Relaxed surfaces of CrGa3O6 (P21/m)

Miller indices refer to the conventional cell with roughly a = 11.9 Å, b = 3.0 Å, c = 5.8 Å, beta = 90.2°. A slab's termination, or an adsorbate's site, needn't be the most stable one. Unless it was free, the lattice is the bulk crystal's, which may come from another functional.

A (100) slab (4 Cr, 12 Ga and 24 O atoms), relaxed in r2SCAN+U:
40
Lattice="3.0423 0 0 0 11.6207 0 0 0 24.3382" pbc="T T F"
O 2.282 0.551 7.179
O 2.282 3.857 7.159
O 2.282 6.361 7.179
O 2.282 9.667 7.159
Ga 0.761 5.107 7.427
Ga 0.761 10.917 7.427
Ga 2.282 2.209 8.032
Ga 2.282 8.019 8.032
O 0.761 2.216 9.088
O 0.761 8.026 9.088
O 0.761 5.092 9.325
O 0.761 10.903 9.325
Ga 2.282 5.169 10.339
Ga 2.282 10.979 10.339
Cr 0.761 2.207 11.07
Cr 0.761 8.017 11.07
O 2.282 0.965 11.191
O 2.282 6.776 11.191
O 2.282 3.548 11.254
O 2.282 9.359 11.254
O 0.761 2.355 13.084
O 0.761 4.938 13.147
O 0.761 8.166 13.084
O 0.761 10.749 13.147
Cr 2.282 3.697 13.268
Cr 2.282 9.507 13.268
Ga 0.761 0.735 14
Ga 0.761 6.545 14
O 2.282 0.811 15.013
O 2.282 6.621 15.013
O 2.282 3.688 15.251
O 2.282 9.498 15.251
Ga 0.761 3.695 16.306
Ga 0.761 9.505 16.306
Ga 2.282 0.797 16.911
Ga 2.282 6.607 16.911
O 0.761 2.046 17.179
O 0.761 5.353 17.159
O 0.761 7.857 17.179
O 0.761 11.163 17.159

A (012) slab (20 Cr, 60 Ga and 120 O atoms), relaxed in r2SCAN+U:
200
Lattice="11.9008 0 0 -0.0455 16.8263 0 0 0 24.7853" pbc="T T F"
O 8.921 1.704 7.946
O 8.898 10.117 7.945
O 6.829 3.245 8.019
O 3.001 3.755 8.006
O 6.806 11.658 8.019
O 2.979 12.168 8.006
O 5.081 5.312 8.109
O 8.666 5.41 8.055
O 1.194 5.617 8.061
O 2.977 7.537 8.104
O 5.058 13.725 8.109
O 8.643 13.823 8.055
O 1.172 14.031 8.061
O 2.955 15.95 8.104
O 5.098 1.423 8.22
O 10.911 7.691 8.171
O 5.075 9.836 8.22
O 10.888 16.104 8.171
Cr 10.836 1.268 8.342
Ga 8.67 3.519 8.311
Ga 3.122 5.666 8.28
Ga 6.838 5.915 8.263
Cr 0.968 7.57 8.343
Cr 10.813 9.681 8.342
Ga 8.648 11.932 8.311
Ga 3.1 14.079 8.28
Ga 6.815 14.329 8.263
Cr 0.945 15.983 8.343
O 0.864 1.125 8.362
Ga 4.893 3.314 8.4
O 11.144 3.274 8.369
O 6.927 7.752 8.386
O 0.841 9.538 8.362
Ga 4.871 11.727 8.4
O 11.121 11.687 8.369
O 6.904 16.165 8.386
Ga 7.039 1.312 8.453
Ga 1.134 3.801 8.517
Ga 7.016 9.725 8.453
Ga 1.111 12.214 8.517
Ga 9.917 6.471 9.124
Ga 9.894 14.884 9.124
Ga 4.083 0.186 9.155
Ga 4.06 8.599 9.155
O 8.958 3.534 10.149
O 8.936 11.947 10.149
O 3.061 1.333 10.218
O 3.077 5.626 10.198
O 6.828 5.682 10.225
O 0.991 7.747 10.224
O 3.039 9.746 10.218
O 3.054 14.04 10.198
O 6.805 14.095 10.225
O 0.968 16.16 10.224
O 7.035 1.188 10.349
Cr 1.101 1.29 10.336
O 10.967 1.428 10.261
Cr 10.889 3.483 10.339
O 4.976 3.603 10.264
O 8.949 7.59 10.265
O 7.012 9.601 10.349
Cr 1.079 9.703 10.336
O 10.944 9.841 10.261
Cr 10.866 11.896 10.339
O 4.953 12.016 10.264
O 8.927 16.003 10.265
O 0.976 3.315 10.367
O 10.857 5.438 10.365
O 5.012 7.544 10.442
Ga 7.019 7.716 10.371
O 0.953 11.728 10.367
O 10.834 13.851 10.365
O 4.989 15.957 10.442
Ga 6.996 16.129 10.37
Ga 4.9 5.477 10.596
Ga 4.877 13.89 10.596
Ga 7.902 4.517 11.239
Ga 7.88 12.93 11.239
Ga 9.954 0.292 11.347
Ga 4.021 2.442 11.312
Ga 1.958 6.603 11.268
Ga 9.931 8.705 11.347
Ga 3.998 10.855 11.312
Ga 1.936 15.016 11.268
Ga 7.077 1.505 12.231
Ga 7.054 9.918 12.231
O 1.08 1.564 12.289
O 6.946 3.426 12.346
Cr 10.809 5.686 12.346
O 6.878 7.846 12.349
O 1.058 9.977 12.289
O 6.924 11.839 12.346
Cr 10.786 14.099 12.346
O 6.855 16.259 12.349
O 5.046 1.342 12.437
O 8.997 1.48 12.377
Cr 1.115 3.502 12.439
O 3.07 3.573 12.411
O 10.971 3.649 12.351
O 0.953 5.539 12.434
O 8.854 5.615 12.374
O 4.977 5.763 12.439
O 2.926 7.708 12.408
O 5.023 9.756 12.437
O 8.974 9.893 12.377
Cr 1.092 11.915 12.439
O 3.047 11.986 12.412
O 10.948 12.062 12.351
O 0.93 13.953 12.434
O 8.831 14.029 12.374
O 4.954 14.176 12.439
O 2.904 16.121 12.408
O 10.843 7.625 12.496
O 10.82 16.038 12.496
Ga 4.847 7.684 12.555
Ga 4.824 16.097 12.555
Ga 1.992 0.483 13.439
Ga 1.97 8.896 13.438
Ga 9.965 2.586 13.517
Ga 4.021 4.672 13.546
Ga 7.903 6.747 13.473
Ga 9.942 10.999 13.517
Ga 3.998 13.085 13.546
Ga 7.88 15.16 13.473
Ga 7.023 3.712 14.189
Ga 7.001 12.125 14.189
O 6.912 1.645 14.344
O 6.889 10.058 14.344
Ga 4.905 1.473 14.415
O 1.066 3.75 14.421
Cr 1.035 5.705 14.446
O 10.947 5.873 14.419
Cr 10.822 7.898 14.45
O 4.889 8 14.437
Ga 4.882 9.886 14.415
O 1.044 12.163 14.421
Cr 1.012 14.119 14.446
O 10.925 14.286 14.419
Cr 10.8 16.312 14.45
O 4.866 16.414 14.437
O 2.974 1.598 14.521
O 6.948 5.586 14.522
O 0.957 7.761 14.524
O 2.951 10.012 14.521
O 6.925 13.999 14.522
O 0.934 16.174 14.524
O 10.933 1.442 14.561
O 5.095 3.506 14.561
O 8.846 3.562 14.587
O 2.965 5.654 14.636
O 8.862 7.856 14.567
O 10.91 9.855 14.561
O 5.073 11.919 14.561
O 8.824 11.975 14.587
O 2.942 14.067 14.636
O 8.839 16.269 14.567
Ga 7.864 0.589 15.63
Ga 7.841 9.002 15.63
Ga 2.007 2.718 15.662
Ga 1.984 11.131 15.662
Ga 10.79 5.387 16.268
Ga 4.884 7.877 16.332
Ga 10.767 13.8 16.268
Ga 4.862 16.29 16.332
O 4.997 1.437 16.399
Cr 10.956 1.618 16.443
O 0.78 5.915 16.417
Ga 7.03 5.874 16.385
Cr 1.088 7.921 16.443
O 11.06 8.063 16.423
O 4.974 9.85 16.399
Cr 10.933 10.032 16.443
O 0.757 14.328 16.417
Ga 7.008 14.288 16.385
Cr 1.065 16.334 16.443
O 11.037 16.476 16.423
Ga 5.086 3.273 16.523
Ga 8.801 3.522 16.505
Ga 3.253 5.669 16.474
Ga 5.063 11.686 16.523
Ga 8.778 11.936 16.505
Ga 3.23 14.083 16.474
O 1.013 1.497 16.615
O 6.825 7.766 16.565
O 0.99 9.911 16.615
O 6.803 16.179 16.565
O 8.946 1.652 16.681
O 10.729 3.571 16.725
O 3.257 3.779 16.73
O 6.843 3.877 16.676
O 8.923 10.065 16.681
O 10.706 11.984 16.725
O 3.235 12.192 16.73
O 6.82 12.29 16.676
O 8.922 5.433 16.779
O 5.095 5.943 16.767
O 3.003 7.485 16.84
O 8.899 13.846 16.779
O 5.072 14.356 16.767
O 2.98 15.898 16.84

A (20-1) slab (8 Cr, 24 Ga and 48 O atoms), relaxed in r2SCAN+U:
80
Lattice="3.0423 0 0 0 16.6659 0 0 0 31.3601" pbc="T T F"
O 2.282 12.385 7.466
O 0.761 9.698 7.913
Ga 0.761 11.513 7.895
O 0.761 14.706 8.445
O 0.761 3.146 8.735
Ga 2.282 8.877 8.921
O 2.282 5.665 8.994
Cr 2.282 13.699 9.047
O 2.282 0.497 9.065
Ga 2.282 2.291 9.309
Ga 0.761 4.911 9.451
O 0.761 7.912 9.592
O 0.761 12.446 9.739
Cr 0.761 16.11 9.764
O 2.282 10.222 10.274
O 2.282 14.946 10.601
Ga 0.761 11.007 10.919
O 2.282 3.041 11.109
O 0.761 0.666 11.296
Ga 0.761 7.262 11.307
O 0.761 5.382 11.468
Ga 2.282 1.419 11.984
O 2.282 7.947 12.071
Ga 2.282 14.476 12.392
Ga 2.282 4.418 12.509
O 0.761 10.399 12.684
O 2.282 12.683 12.883
O 0.761 15.169 13.132
O 0.761 3.524 13.417
Cr 2.282 9.293 13.507
O 2.282 0.915 13.715
O 2.282 5.846 13.934
Cr 0.761 11.921 13.957
O 0.761 8.398 14.357
Ga 0.761 16.595 14.416
Ga 0.761 6.582 14.672
O 2.282 10.866 14.838
Ga 0.761 3.059 15.212
O 0.761 13.278 15.381
O 2.282 15.755 15.474
O 0.761 1.306 15.887
O 2.282 3.784 15.979
Ga 2.282 14.003 16.148
O 0.761 6.195 16.522
Ga 2.282 10.479 16.689
Ga 2.282 0.466 16.944
O 2.282 8.663 17.003
Cr 2.282 5.14 17.403
O 0.761 11.215 17.426
O 0.761 16.147 17.645
Cr 0.761 7.769 17.854
O 2.282 13.537 17.944
O 2.282 1.892 18.228
O 0.761 4.378 18.477
O 2.282 6.662 18.676
Ga 0.761 12.644 18.851
Ga 0.761 2.586 18.968
O 0.761 9.114 19.289
Ga 0.761 15.642 19.376
O 2.282 11.679 19.892
Ga 2.282 9.799 20.053
O 2.282 16.396 20.064
O 0.761 14.021 20.251
Ga 2.282 6.055 20.441
O 0.761 2.116 20.759
O 0.761 6.839 21.086
Cr 2.282 0.951 21.596
O 2.282 4.615 21.621
O 2.282 9.15 21.768
Ga 2.282 12.15 21.909
Ga 0.761 14.77 22.051
Cr 0.761 3.362 22.313
O 0.761 16.564 22.295
Ga 0.761 8.184 22.44
O 0.761 11.396 22.366
O 2.282 13.915 22.626
O 2.282 2.355 22.916
O 2.282 7.363 23.448
Ga 2.282 5.549 23.465
O 0.761 4.676 23.894

A (111) slab (16 Cr, 48 Ga and 96 O atoms), relaxed in r2SCAN+U:
160
Lattice="12.2835 0 0 -1.551 13.0252 0 0 0 24.7224" pbc="T T F"
O 4.016 5.671 7.208
O 3.241 12.184 7.209
O 2.478 0.996 7.32
O 1.702 7.509 7.32
O -0.137 2.592 7.736
O -0.913 9.105 7.736
O 10.121 4.371 7.838
O 9.346 10.883 7.838
Ga 3.27 4.284 7.94
O 7.791 6.076 7.936
Ga 2.495 10.796 7.94
O 7.015 12.589 7.936
Ga 4.161 0.747 7.975
Ga 3.386 7.259 7.975
Ga 1.028 1.319 8.323
O 6.033 1.316 8.289
Ga 0.252 7.832 8.323
O 5.257 7.828 8.289
Cr -0.258 4.312 8.391
Cr -1.034 10.824 8.391
O 4.05 2.828 8.643
Ga 9.48 2.885 8.55
Cr 9.496 6.103 8.568
O 3.275 9.341 8.643
Ga 8.704 9.398 8.55
Cr 8.721 12.616 8.568
O 1.67 4.626 8.764
O 0.894 11.139 8.764
Ga 6.336 6.429 8.93
Ga 5.561 12.941 8.93
O -0.729 6.267 8.951
O -1.505 12.779 8.951
Ga 5.963 3.002 9.149
Ga 5.187 9.514 9.149
O 10.035 1.396 9.314
O 9.259 7.908 9.314
O 7.858 3.324 9.357
O 7.082 9.837 9.357
O 5.571 4.85 9.642
O 4.796 11.363 9.642
O 3.888 0.428 9.874
O 3.113 6.94 9.874
O 1.554 2.02 10.023
O 0.778 8.532 10.023
O 11.526 3.93 10.209
O 10.751 10.443 10.209
Ga 2.204 5.426 10.357
Ga 1.429 11.939 10.357
Ga 3.377 2.159 10.545
O 9.306 5.601 10.461
Ga 2.601 8.672 10.545
O 8.531 12.113 10.461
O 7.657 0.695 10.61
O 6.882 7.207 10.61
O 5.365 2.573 10.943
Cr 11.26 5.742 10.934
O 4.59 9.086 10.943
Cr 10.484 12.254 10.934
Ga 8.347 4.066 11.004
Ga 7.571 10.579 11.004
Cr 9.521 0.95 11.142
Ga 0.17 2.575 11.058
Cr 8.745 7.462 11.142
Ga -0.606 9.088 11.058
O 3.201 4.093 11.215
O 2.426 10.605 11.215
O 0.838 5.963 11.432
O 0.063 12.476 11.432
Ga 5.13 4.53 11.536
Ga 4.355 11.043 11.536
O 11.502 1.066 11.632
O 10.727 7.578 11.632
Ga 6.331 1.191 11.756
Ga 5.555 7.703 11.756
O 9.225 2.732 11.905
O 8.449 9.245 11.905
O 6.998 4.655 12.083
O 6.222 11.168 12.083
O 4.66 6.214 12.302
O 3.885 12.727 12.302
O 3.102 1.774 12.42
O 2.327 8.287 12.42
O 0.765 3.333 12.64
O -0.011 9.846 12.64
O 10.821 5.256 12.818
O 10.046 11.769 12.818
Ga 2.208 0.285 12.966
Ga 1.432 6.798 12.966
O 9.319 0.41 13.091
O 8.544 6.923 13.091
Ga 2.633 3.458 13.186
Ga 1.857 9.971 13.186
O 6.924 2.025 13.29
O 6.149 8.538 13.29
O 4.561 3.896 13.508
O 3.786 10.409 13.508
Cr 11.301 0.526 13.581
Cr 10.525 7.039 13.581
Ga 11.7 3.922 13.719
Ga 7.593 5.413 13.664
Ga 10.924 10.435 13.719
Ga 6.818 11.926 13.664
Cr 8.786 2.247 13.789
O 2.397 5.415 13.779
Cr 8.011 8.76 13.789
O 1.622 11.928 13.779
O 0.881 0.781 14.113
O 0.105 7.294 14.113
Ga 4.386 5.829 14.177
Ga 3.61 12.342 14.177
O 10.74 2.388 14.261
O 9.964 8.901 14.261
Ga 5.558 2.562 14.365
Ga 4.783 9.075 14.365
O 8.52 4.058 14.513
O 7.744 10.571 14.513
O 6.209 5.969 14.7
O 5.433 12.481 14.7
O 4.65 1.048 14.849
O 3.874 7.561 14.849
O 2.191 3.138 15.08
O 1.416 9.651 15.08
O 10.787 0.08 15.408
O -0.095 4.664 15.365
O 10.011 6.593 15.408
O -0.87 11.177 15.365
Ga 1.8 4.987 15.574
Ga 1.024 11.5 15.574
Ga 1.426 1.56 15.792
O 8.492 1.722 15.772
Ga 0.651 8.072 15.792
O 7.716 8.234 15.772
O 6.093 3.362 15.959
O 5.317 9.875 15.959
O 3.713 5.161 16.079
O 2.937 11.673 16.079
Cr 10.55 1.885 16.155
Ga 10.567 5.103 16.172
Cr 9.774 8.398 16.155
Ga 9.791 11.616 16.172
Cr 8.021 3.677 16.332
Cr 7.245 10.189 16.332
O 2.505 0.16 16.434
Ga 7.51 0.157 16.399
O 1.73 6.673 16.434
Ga 6.735 6.669 16.399
Ga 4.377 0.729 16.748
Ga 3.601 7.242 16.748
O -0.028 1.912 16.786
Ga 4.492 3.705 16.782
O -0.804 8.425 16.787
Ga 3.717 10.217 16.782
O 9.925 3.618 16.885
O 9.15 10.13 16.884
O 7.9 5.396 16.986
O 7.125 11.909 16.986
O 6.06 0.479 17.402
O 5.285 6.992 17.402
O 3.746 2.317 17.514
O 2.971 8.83 17.514

A (10-1) slab (8 Cr, 24 Ga and 48 O atoms), relaxed in r2SCAN+U with the first 32 atoms held:
80
Lattice="3.0423 0 0 0 26.5278 0 0 0 24.2774" pbc="T T F"
O 0.761 1.778 10.194
O 0.761 15.041 10.194
O 2.282 12.557 10.485
O 2.282 25.821 10.485
Ga 2.282 2.693 10.662
Ga 2.282 5.96 10.741
Ga 2.282 15.957 10.662
Ga 2.282 19.224 10.741
O 0.761 10.202 10.896
O 0.761 23.466 10.896
O 2.282 7.743 11.512
O 2.282 21.007 11.512
O 0.761 5.351 11.783
O 0.761 18.615 11.783
Ga 0.761 8.687 11.924
Ga 0.761 21.951 11.924
Ga 2.282 12.709 12.353
Ga 2.282 25.973 12.353
O 2.282 2.782 12.494
O 2.282 16.046 12.494
O 0.761 0.389 12.766
O 0.761 13.653 12.766
O 2.282 11.195 13.381
O 2.282 24.459 13.381
Ga 0.761 2.173 13.537
Ga 0.761 15.437 13.537
Ga 0.761 5.44 13.616
Ga 0.761 18.703 13.616
O 0.761 8.84 13.792
O 0.761 22.104 13.792
O 2.282 6.355 14.084
O 2.282 19.619 14.084
O 0.562 3.354 7.202
O 0.562 16.618 7.202
O 1.866 6.081 7.374
O 1.866 19.345 7.374
Ga 2.076 2.512 7.851
Ga 2.076 15.776 7.851
Ga 0.366 5.113 8.041
Ga 0.367 18.377 8.042
O 2.249 0.763 8.194
O 2.249 14.027 8.194
Ga 1.215 7.773 8.314
Ga 1.215 21.037 8.314
O 2.706 8.767 8.429
O 2.706 22.031 8.429
O 0.798 11.444 8.651
O 0.797 24.708 8.651
Cr 0.757 13.236 9.284
Cr 0.757 26.5 9.284
O 2.237 4.069 9.365
O 2.238 17.333 9.365
O 0.699 6.386 9.544
O 0.699 19.65 9.544
Cr 2.339 10.724 9.665
Cr 2.339 23.988 9.665
Cr 0.698 10.672 14.613
Cr 0.823 23.936 14.613
O 2.219 1.747 14.734
O 2.344 15.011 14.734
O 0.714 4.063 14.912
O 0.807 17.327 14.912
Cr 2.255 8.16 14.995
Cr 2.308 21.424 14.995
O 2.235 9.953 15.628
O 2.328 23.217 15.628
O 0.335 12.629 15.848
O 1.186 25.893 15.848
Ga 2.737 0.359 15.962
Ga 1.827 13.623 15.962
O 0.713 7.37 16.084
O 0.808 20.633 16.084
Ga 1.885 3.019 16.236
Ga 2.678 16.282 16.237
Ga 0.549 5.62 16.426
Ga 0.972 18.884 16.426
O 0.342 2.051 16.904
O 1.179 15.315 16.904
O 2.077 4.778 17.075
O 2.486 18.042 17.075

A (11-1) slab (16 Cr, 48 Ga and 96 O atoms), relaxed in r2SCAN+U:
160
Lattice="12.2835 0 0 1.4629 13.0354 0 0 0 24.729" pbc="T T F"
O 2.569 3.75 7.204
O 3.301 10.268 7.204
O 4.876 5.496 7.354
O 5.608 12.014 7.354
O 6.685 0.714 7.71
O 7.417 7.232 7.71
O 8.683 2.463 7.837
O 9.414 8.981 7.837
Ga 3.332 2.369 7.918
O 10.992 4.16 7.913
Cr 3.129 5.41 7.943
Ga 4.063 8.887 7.918
O 11.724 10.678 7.913
Cr 3.861 11.928 7.943
O 1.188 5.878 8.329
Ga 6.328 5.911 8.31
O 1.919 12.396 8.329
Ga 7.06 12.428 8.31
Ga 9.308 0.959 8.545
Ga 6.796 2.379 8.453
Ga 10.039 7.477 8.545
Ga 7.527 8.897 8.453
O 2.527 0.888 8.605
Ga 9.317 4.138 8.585
O 3.258 7.405 8.605
Ga 10.048 10.656 8.585
O 4.908 2.736 8.779
O 5.639 9.253 8.779
O 7.314 4.311 8.872
O 8.046 10.829 8.872
Ga 12.414 4.493 8.956
Ga 13.146 11.01 8.956
Cr 0.578 1.101 9.092
Cr 1.309 7.619 9.092
O 10.93 1.407 9.348
O 9.464 5.99 9.305
O 11.661 7.924 9.348
O 10.196 12.508 9.305
O 0.978 2.96 9.683
O 1.709 9.478 9.683
O 3.403 5.042 9.827
O 4.135 11.559 9.827
O 5.015 0.067 10.019
O 5.746 6.585 10.019
O 7.286 2.007 10.28
Ga 4.336 3.556 10.348
O 8.018 8.525 10.28
Ga 5.067 10.074 10.348
Cr 3.15 0.29 10.505
O 9.473 3.695 10.515
Cr 3.881 6.807 10.505
O 10.205 10.213 10.515
O 11.872 5.271 10.638
O 12.604 11.788 10.638
O 1.153 0.649 10.888
O 1.885 7.166 10.888
Ga 10.467 2.18 10.98
Ga 7.545 3.756 11.042
Ga 11.198 8.698 10.98
Ga 8.276 10.274 11.042
Ga 6.381 0.618 11.091
Ga 10.049 5.589 11.113
Ga 7.113 7.135 11.091
Ga 10.78 12.107 11.113
O 3.365 2.202 11.223
O 4.097 8.72 11.223
O 5.692 4.068 11.449
O 6.423 10.586 11.449
Cr 1.402 2.567 11.58
O 8.071 5.627 11.648
Cr 2.133 9.085 11.58
O 8.802 12.145 11.648
Ga 0.94 5.768 11.745
Ga 1.671 12.285 11.745
O 9.584 0.837 11.856
O 10.315 7.355 11.856
O 11.805 2.757 12.077
O 12.536 9.275 12.077
O 1.863 4.308 12.334
O 2.594 10.825 12.334
O 4.165 6.376 12.395
O 4.896 12.894 12.395
O 5.775 1.409 12.652
O 6.507 7.926 12.652
O 7.996 3.329 12.873
O 8.728 9.846 12.873
Ga 5.088 4.916 12.984
Ga 5.819 11.434 12.984
Cr 3.895 1.599 13.15
O 10.241 5.057 13.081
Cr 4.626 8.117 13.15
O 10.972 11.574 13.081
O 11.888 0.098 13.28
O 12.62 6.615 13.28
O 1.931 1.964 13.506
O 2.663 8.482 13.506
Ga 11.199 3.549 13.638
Ga 8.262 5.095 13.616
Ga 11.93 10.066 13.638
Ga 8.994 11.613 13.616
Ga 10.035 0.41 13.687
Ga 7.113 1.986 13.749
Ga 10.767 6.927 13.687
Ga 7.845 8.504 13.749
O 4.143 3.517 13.841
O 4.874 10.035 13.841
O 6.439 5.413 14.091
O 7.17 11.931 14.091
O 8.107 0.471 14.215
Cr 2.147 3.876 14.224
O 8.838 6.989 14.215
Cr 2.878 10.394 14.224
Ga 0.961 0.61 14.381
O 10.294 2.159 14.449
Ga 1.692 7.128 14.381
O 11.025 8.676 14.449
O 12.565 4.099 14.71
O 13.296 10.616 14.71
O 2.625 5.642 14.902
O 3.356 12.16 14.902
O 4.319 1.206 15.046
O 5.05 7.724 15.046
O 6.65 2.759 15.381
O 8.847 4.694 15.424
O 7.382 9.277 15.381
O 9.578 11.211 15.424
Cr 4.719 3.065 15.637
Cr 5.45 9.583 15.637
Ga 5.897 6.191 15.773
Ga 6.629 12.709 15.773
O 0.388 1.43 15.95
O 10.997 6.373 15.857
O 1.12 7.948 15.95
O 11.728 12.891 15.857
Ga 8.263 0.028 16.144
O 2.769 3.279 16.124
Ga 8.994 6.546 16.144
O 3.501 9.796 16.124
Ga 8.272 3.207 16.184
Ga 9.004 9.725 16.184
Ga 10.784 1.787 16.276
Ga 11.516 8.305 16.276
O 4.84 4.805 16.4
Ga 11.983 4.773 16.419
O 5.571 11.323 16.4
Ga 12.715 11.291 16.419
O 6.588 0.006 16.816
Ga 1.965 1.797 16.811
Cr 2.899 5.274 16.786
O 7.319 6.524 16.816
Ga 2.696 8.315 16.811
Cr 3.63 11.792 16.786
O 8.897 1.703 16.892
O 9.629 8.221 16.892
O 10.895 3.452 17.019
O 11.626 9.969 17.019
O 1.152 5.188 17.375
O 1.883 11.706 17.375
O 2.727 0.416 17.525
O 3.459 6.934 17.525
